Relaxed crystal structures

Pb2As2O7 (C2/m), relaxed in HSE06:
{"group": "C2/m", "cell": {"a": 7.372, "b": 10.226, "c": 4.975, "beta": 100.56}, "sites": [["Pb", "4g", 0, 0.311, 0], ["As", "4i", 0.221, 0, 0.4225], ["O", "2c", 0, 0, 0.5], ["O", "4i", 0.3655, 0, 0.726], ["O", "8j", 0.2398, 0.1374, 0.2502]]}

LuAsO4 (I41/a), relaxed in HSE06:
{"group": "I4_1/a", "origin": 2, "cell": {"a": 4.94, "c": 11.069}, "sites": [["Lu", "4b", 0, 0.25, 0.625], ["As", "4a", 0, 0.25, 0.125], ["O", "16f", 0.1503, -0.0023, 0.2039]]}

PbTa2O6 (P-31m), relaxed in HSE06:
{"group": "P-31m", "cell": {"a": 5.325, "c": 5.367}, "sites": [["Pb", "1a", 0, 0, 0], ["Ta", "2d", "1/3", "2/3", 0.5], ["O", "6k", 0.3839, 0, 0.2966]]}

LuAsO3 (P21/m), relaxed in HSE06:
{"group": "P2_1/m", "cell": {"a": 4.256, "b": 5.186, "c": 6.245, "beta": 117.12}, "sites": [["Lu", "2e", 0.3339, 0.25, 0.6948], ["As", "2e", 0.0455, 0.25, 0.1354], ["O", "2e", 0.4342, 0.25, 0.1048], ["O", "4f", 0.1417, 0.0024, 0.3491]]}

LuAsO3 (R3c), relaxed in HSE06:
{"group": "R3c", "cell": {"a": 5.417, "c": 15.841}, "sites": [["Lu", "6a", 0, 0, 0], ["As", "6a", 0, 0, 0.2954], ["O", "18b", 0.2931, -0.0169, 0.2486]]}

Pb2OF2 (P42/mcm), relaxed in HSE06:
{"group": "P4_2/mcm", "cell": {"a": 5.978, "c": 5.837}, "sites": [["Pb", "4i", 0.2144, 0.2144, 0], ["O", "2b", 0, 0, 0.25], ["F", "4e", 0, 0.5, 0.25]]}

LuAsO4 (P2/c), relaxed in HSE06:
{"group": "P2/c", "cell": {"a": 4.885, "b": 5.402, "c": 5.042, "beta": 96.77}, "sites": [["Lu", "2f", 0.5, 0.7051, 0.25], ["As", "2e", 0, 0.1622, 0.25], ["O", "4g", 0.2073, 0.915, 0.4668], ["O", "4g", 0.2447, 0.377, 0.3797]]}
